Relaxed structures: Au on CdTe(110)

The contact is strained to fit the semiconductor's face, in one or more orientations, and the learned potential PET-MAD chose the terminations. DFT then relaxed each cell, with the semiconductor's middle held.

A periodic cell with two interfaces (Au71Cd34Te33), relaxed in r2SCAN:
138
Lattice="4.6391 6.5606 0 -9.2781 6.5606 0 -2.454 -1.7633 39.7089" pbc="T T T"
Cd 0 0 0
Te -2.32 1.64 0
Cd -4.639 6.561 0
Cd 0 6.561 0
Te -6.959 8.201 0
Te -2.32 8.201 0
Cd -2.319 3.28 2.32
Te -4.639 4.92 2.32
Te 0 4.92 2.32
Cd -6.959 9.841 2.32
Cd -2.319 9.841 2.32
Te -4.639 11.481 2.32
Te -2.32 1.64 4.639
Cd -9.278 6.561 4.639
Cd -4.639 6.561 4.639
Cd 0 6.561 4.639
Te -6.959 8.201 4.639
Te -2.319 8.201 4.639
Cd -2.32 3.331 6.927
Te -4.686 4.91 6.925
Te 0.016 4.924 6.95
Cd -6.973 9.787 7.031
Cd -2.366 9.826 6.966
Te -4.667 11.466 6.957
Te -2.256 1.651 9.201
Cd -4.746 6.623 9.162
Cd 0.012 6.697 9.157
Cd -9.236 6.517 9.277
Te -2.393 8.193 9.263
Te -7.024 8.321 9.519
Te -4.615 4.65 11.296
Cd -2.071 3.081 11.62
Te -0.144 5.232 11.585
Cd -2.432 9.687 11.729
Te -4.525 11.635 11.742
Cd 1.237 2.589 12.297
Cd -5.373 7.272 12.475
Au -7.982 6.633 13.676
Au -5.593 9.841 13.702
Au -1.032 1.67 13.792
Au -0.978 6.637 13.807
Au -5.699 4.807 13.913
Au 1.443 5.008 13.872
Au -3.234 8.243 13.889
Au -3.288 3.284 14.074
Au -5.651 7.391 15.349
Au -7.938 9.024 15.299
Au -0.958 4.152 15.393
Au -3.289 5.79 15.37
Au 1.365 7.378 15.368
Au -0.996 8.979 15.395
Au -3.323 10.709 15.388
Au -5.599 12.323 15.363
Au -0.964 1.672 16.911
Au -5.615 4.94 16.864
Au 1.347 4.919 16.86
Au -7.959 6.596 16.881
Au -0.979 6.583 16.904
Au -3.335 8.214 16.93
Au -5.607 9.856 16.889
Au -3.312 3.299 16.973
Au -3.291 0.826 18.435
Au -5.645 2.487 18.44
Au -7.94 4.132 18.446
Au -0.972 4.117 18.436
Au -10.267 5.761 18.445
Au -5.648 7.393 18.444
Au -7.921 9.056 18.439
Au -3.315 5.777 18.466
Au -0.978 6.58 19.925
Au -0.976 1.663 19.975
Au -3.303 3.303 19.973
Au 1.345 4.936 19.972
Au -5.633 4.955 19.965
Au -7.951 6.587 19.961
Au -3.323 8.231 19.992
Au -5.629 9.867 19.985
Au -3.321 0.843 21.492
Au -5.621 2.485 21.47
Au -7.948 4.129 21.495
Au -0.982 4.131 21.473
Au -10.254 5.753 21.53
Au -3.32 5.768 21.484
Au -5.617 7.425 21.537
Au -7.934 9.031 21.516
Au -1.009 1.657 22.974
Au -3.295 3.332 23.046
Au 1.364 4.941 23.019
Au -5.609 4.959 23.024
Au -7.909 6.595 23.046
Au -1.015 6.573 22.957
Au -3.29 8.231 23.057
Au -5.611 9.849 23.111
Au -3.296 0.78 24.547
Au -5.595 2.516 24.498
Au -7.95 4.131 24.523
Au -0.958 4.136 24.499
Au -7.895 9.074 24.534
Au -10.241 5.674 24.612
Au -3.34 5.795 24.652
Au -5.591 7.455 24.672
Au -0.955 1.619 25.851
Au -3.32 3.306 25.942
Au -0.939 6.555 25.933
Au -3.25 8.262 26.049
Au 1.346 4.938 26.084
Au -7.96 6.6 26.075
Au -5.661 4.989 26.157
Cd -5.5 7.497 27.53
Te -6.819 3.313 27.985
Cd -4.629 1.424 28.059
Te -6.908 10.015 28.075
Cd -8.96 8.049 28.3
Te -2.238 2.945 28.385
Te -4.832 6.535 30.239
Cd -2.529 4.912 30.423
Te -0.146 6.431 30.449
Cd -7.039 4.75 30.496
Cd 2.195 4.852 30.503
Te -9.331 6.41 30.544
Cd -4.738 1.516 32.745
Te -2.462 3.205 32.734
Cd -4.783 8.027 32.681
Cd -0.135 1.573 32.783
Te -7.088 3.105 32.779
Te -7.066 9.719 32.771
Cd -7.093 4.797 35.07
Cd -2.454 4.797 35.07
Cd 2.185 4.797 35.07
Te -9.413 6.437 35.07
Te -4.773 6.437 35.07
Te -0.134 6.438 35.07
Cd -4.773 1.517 37.389
Cd -0.134 1.517 37.389
Te -7.093 3.157 37.389
Te -2.454 3.157 37.389
Cd -4.773 8.078 37.389
Te -7.093 9.718 37.389

A periodic cell with two interfaces (Au72Cd33Te33), relaxed in r2SCAN:
138
Lattice="0 6.5606 0 -13.9172 0 0 2.3142 -0.0207 39.4999" pbc="T T T"
Cd -9.278 0 0
Cd -4.639 0 0
Cd 0 0 0
Te -11.598 1.64 0
Te -6.959 1.64 0
Te -2.32 1.64 0
Cd -11.598 3.28 2.32
Cd -6.959 3.28 2.32
Cd -2.32 3.28 2.32
Te -9.278 4.92 2.32
Te -4.639 4.92 2.32
Te 0 4.92 2.32
Cd -9.278 0 4.639
Cd -4.639 0 4.639
Cd 0 0 4.639
Te -11.598 1.64 4.639
Te -6.959 1.64 4.639
Te -2.32 1.64 4.639
Cd -6.953 3.375 6.88
Te -4.585 4.923 6.946
Cd -11.62 3.311 6.959
Cd -2.291 3.259 6.975
Te -9.3 4.935 6.953
Te -0.015 4.943 6.973
Te -6.895 1.562 9.043
Cd -4.512 0.033 9.246
Cd -9.296 0.079 9.261
Te -11.631 1.66 9.298
Cd -0.022 6.54 9.336
Te -2.267 1.733 9.393
Cd -7.11 3.181 11.347
Te -9.444 4.81 11.448
Te -4.82 4.909 11.535
Te 0.207 4.974 11.691
Cd -2.249 3.012 11.944
Cd -11.991 2.199 12.059
Au -7.952 0.557 12.173
Au -12.466 6.439 13.739
Au -5.479 6.498 13.685
Au -2.791 1.031 13.898
Au -9.931 1.289 13.925
Au -0.218 2.279 13.888
Au -4.213 3.502 13.942
Au -1.562 5.034 13.851
Au -6.966 2.377 13.966
Au -11.037 3.918 14.01
Au -8.236 5.027 14.01
Au -11.948 1.801 15.774
Au -6.228 4.391 15.847
Au 0.676 4.411 15.763
Au -3.53 5.642 15.817
Au -0.751 0.345 15.877
Au -7.651 0.426 15.933
Au -4.942 1.654 15.902
Au -8.98 3.1 15.937
Au -2.131 3.053 15.891
Au -10.416 5.811 15.895
Au -0.021 2.416 17.729
Au -11.153 3.725 17.749
Au -9.758 1.147 17.824
Au -2.825 1.076 17.829
Au -4.216 3.69 17.816
Au -1.421 5.012 17.813
Au -12.536 6.367 17.761
Au -6.962 2.404 17.878
Au -8.357 5.049 17.874
Au -5.553 6.3 17.856
Au -0.702 0.452 19.715
Au -11.857 1.757 19.706
Au -2.096 3.07 19.725
Au 0.695 4.377 19.709
Au -10.464 5.675 19.728
Au -7.666 0.437 19.806
Au -4.899 1.757 19.815
Au -9.057 3.057 19.795
Au -6.269 4.369 19.809
Au -3.507 5.684 19.792
Au 0.002 2.417 21.642
Au -1.391 5.066 21.639
Au -9.783 1.065 21.693
Au -2.793 1.159 21.697
Au -11.174 3.686 21.707
Au -8.381 4.997 21.708
Au -12.505 6.301 21.666
Au -6.977 2.405 21.792
Au -4.193 3.727 21.763
Au -5.579 6.364 21.755
Au -7.705 0.333 23.635
Au -0.685 0.441 23.578
Au -11.896 1.654 23.616
Au -9.09 3.042 23.63
Au -2.011 3.128 23.577
Au -3.455 5.81 23.612
Au -4.965 1.797 23.737
Au -6.273 4.402 23.748
Au 0.735 4.402 23.682
Au -10.492 5.628 23.71
Au -0.016 2.393 25.549
Au -4.065 3.91 25.5
Au -1.271 5.065 25.514
Au -9.734 1.016 25.615
Au -2.935 1.285 25.581
Au -7.155 2.269 25.614
Au -11.173 3.478 25.587
Au -8.511 5.022 25.659
Au -5.487 6.431 25.762
Au 1.48 6.524 25.841
Au -0.982 0.578 27.37
Cd -5.009 2.178 27.44
Cd -9.179 2.995 27.558
Te -6.738 4.967 27.81
Te -11.766 4.916 27.966
Te -2.492 4.797 28.056
Cd -0.137 3.209 28.168
Te -9.229 1.726 30.112
Cd -2.359 0.065 30.242
Te -4.683 1.651 30.206
Cd -6.99 6.528 30.162
Cd -11.468 0.023 30.268
Te 0.055 1.539 30.442
Cd -9.251 3.246 32.532
Cd -4.665 3.297 32.548
Te -6.977 4.93 32.525
Te -2.343 4.917 32.546
Cd -0.001 3.347 32.613
Te -11.551 4.902 32.555
Te -9.283 1.62 34.861
Te -4.644 1.62 34.861
Te -0.005 1.62 34.861
Cd -11.603 6.54 34.861
Cd -6.964 6.54 34.861
Cd -2.325 6.54 34.861
Cd -9.283 3.26 37.18
Cd -4.644 3.26 37.18
Cd -0.005 3.26 37.18
Te -11.603 4.9 37.18
Te -6.964 4.9 37.18
Te -2.325 4.9 37.18
